Relaxed surfaces of Cu2Cd2In (P-3m1)

Miller indices refer to the conventional cell with roughly a = 4.5 Å, c = 5.4 Å. A slab's termination, or an adsorbate's site, needn't be the most stable one. Unless it was free, the lattice is the bulk crystal's, which may come from another functional.

A (01-11) slab (6 Cd, 6 Cu and 3 In atoms), relaxed in RPBE:
15
Lattice="4.5443 0 0 -2.2721 6.8241 0 0 0 22.7325" pbc="T T F"
Cd 2.272 4.018 7.552
In 0 0.265 7.793
Cu 0 5.655 7.761
Cu 2.272 1.354 8.775
Cd 0 3.172 9.157
Cd 0 5.973 10.492
Cu 0 0.866 10.649
In 2.272 2.27 11.366
Cu 0 3.673 12.083
Cd 2.272 5.39 12.241
Cd 0 1.367 13.576
Cu 2.272 3.185 13.957
In 0 4.274 14.94
Cu 2.272 5.708 14.971
Cd 2.272 0.522 15.181

A (01-11) slab with Cl added as an adsorbate (12 Cd, 1 Cl, 12 Cu and 6 In atoms), relaxed in RPBE with the first 16 atoms held:
31
Lattice="2.2721 6.8241 0 -9.0885 0 0 0 0 22.7325" pbc="T T F"
Cd -6.816 4.018 6.302
Cd -2.272 4.018 6.302
In -4.544 0.265 6.543
In 0 0.265 6.543
Cu -4.544 5.655 6.511
Cu 0 5.655 6.511
Cu -6.816 1.354 7.525
Cu -2.272 1.354 7.525
Cd -4.544 3.172 7.907
Cd 0 3.172 7.907
Cd -4.544 5.973 9.242
Cd 0 5.973 9.242
Cu -4.544 0.866 9.399
Cu 0 0.866 9.399
In -6.816 2.27 10.116
In -2.272 2.27 10.116
Cu -4.555 3.637 10.753
Cu 0.013 3.668 10.803
Cd -2.262 5.376 10.965
Cd -6.836 5.457 11.147
Cd -4.598 1.359 12.292
Cd 0.1 1.367 12.319
Cu -6.799 3.197 12.733
Cu -2.201 3.174 12.681
In -4.497 4.364 13.508
In 0.02 4.282 13.717
Cu -2.245 5.741 13.697
Cd -2.264 0.549 13.807
Cu -6.805 5.729 13.982
Cd -6.715 0.705 14.173
Cl -6.16 6.708 16.031

A (01-11) slab with Cl added as an adsorbate (12 Cd, 1 Cl, 12 Cu and 6 In atoms), relaxed in RPBE with the first 16 atoms held:
31
Lattice="2.2721 6.8241 0 -9.0885 0 0 0 0 22.7325" pbc="T T F"
Cd -6.816 4.018 6.302
Cd -2.272 4.018 6.302
In -4.544 0.265 6.543
In 0 0.265 6.543
Cu -4.544 5.655 6.511
Cu 0 5.655 6.511
Cu -6.816 1.354 7.525
Cu -2.272 1.354 7.525
Cd -4.544 3.172 7.907
Cd 0 3.172 7.907
Cd -4.544 5.973 9.242
Cd 0 5.973 9.242
Cu -4.544 0.866 9.399
Cu 0 0.866 9.399
In -6.816 2.27 10.116
In -2.272 2.27 10.116
Cu 0.008 3.628 10.821
Cu -4.558 3.675 10.968
Cd -2.273 5.345 10.965
Cd -6.826 5.46 10.988
Cd -4.656 1.261 12.266
Cd 0.218 1.378 12.454
Cu -6.729 3.295 12.616
Cu -2.292 3.159 12.708
In 0.058 4.289 13.654
Cu -2.291 5.603 13.689
Cu -6.682 5.725 13.716
Cd -2.263 0.522 13.778
In -4.533 4.069 14.071
Cd -6.676 0.511 14.328
Cl -5.344 2.274 15.957

A (01-11) slab with OH added as an adsorbate (12 Cd, 12 Cu, 1 H, 6 In and 1 O atoms), relaxed in RPBE with the first 16 atoms held:
32
Lattice="2.2721 6.8241 0 -9.0885 0 0 0 0 22.7325" pbc="T T F"
Cd -6.816 4.018 6.302
Cd -2.272 4.018 6.302
In -4.544 0.265 6.543
In 0 0.265 6.543
Cu -4.544 5.655 6.511
Cu 0 5.655 6.511
Cu -6.816 1.354 7.525
Cu -2.272 1.354 7.525
Cd -4.544 3.172 7.907
Cd 0 3.172 7.907
Cd -4.544 5.973 9.242
Cd 0 5.973 9.242
Cu -4.544 0.866 9.399
Cu 0 0.866 9.399
In -6.816 2.27 10.116
In -2.272 2.27 10.116
Cu 0.011 3.661 10.739
Cu -4.557 3.653 10.826
Cd -2.281 5.374 10.98
Cd -6.807 5.456 11.141
Cd -4.446 1.346 12.31
Cd -0.05 1.378 12.298
Cu -6.759 3.196 12.705
Cu -2.275 3.174 12.706
In 0.016 4.341 13.511
In -4.509 4.333 13.666
Cu -2.226 5.753 13.719
Cd -6.786 0.577 13.835
Cu -6.775 5.721 13.992
Cd -2.314 0.746 14.184
O 1.574 6.765 15.571
H 1.193 6.154 16.224

A (01-11) slab with OH added as an adsorbate (12 Cd, 12 Cu, 1 H, 6 In and 1 O atoms), relaxed in RPBE with the first 16 atoms held:
32
Lattice="2.2721 6.8241 0 -9.0885 0 0 0 0 22.7325" pbc="T T F"
Cd -6.816 4.018 6.302
Cd -2.272 4.018 6.302
In -4.544 0.265 6.543
In 0 0.265 6.543
Cu -4.544 5.655 6.511
Cu 0 5.655 6.511
Cu -6.816 1.354 7.525
Cu -2.272 1.354 7.525
Cd -4.544 3.172 7.907
Cd 0 3.172 7.907
Cd -4.544 5.973 9.242
Cd 0 5.973 9.242
Cu -4.544 0.866 9.399
Cu 0 0.866 9.399
In -6.816 2.27 10.116
In -2.272 2.27 10.116
Cu -4.557 3.641 10.756
Cu 0.013 3.678 10.803
Cd -2.262 5.37 10.966
Cd -6.838 5.456 11.157
Cd -4.604 1.351 12.283
Cd 0.123 1.377 12.317
Cu -6.783 3.197 12.745
Cu -2.184 3.159 12.681
In -4.478 4.345 13.511
Cd -2.256 0.514 13.738
In 0.034 4.271 13.727
Cu -2.236 5.726 13.695
Cu -6.794 5.704 14.023
Cd -6.663 0.727 14.205
O -5.902 6.617 15.602
H -8.767 0.459 15.989
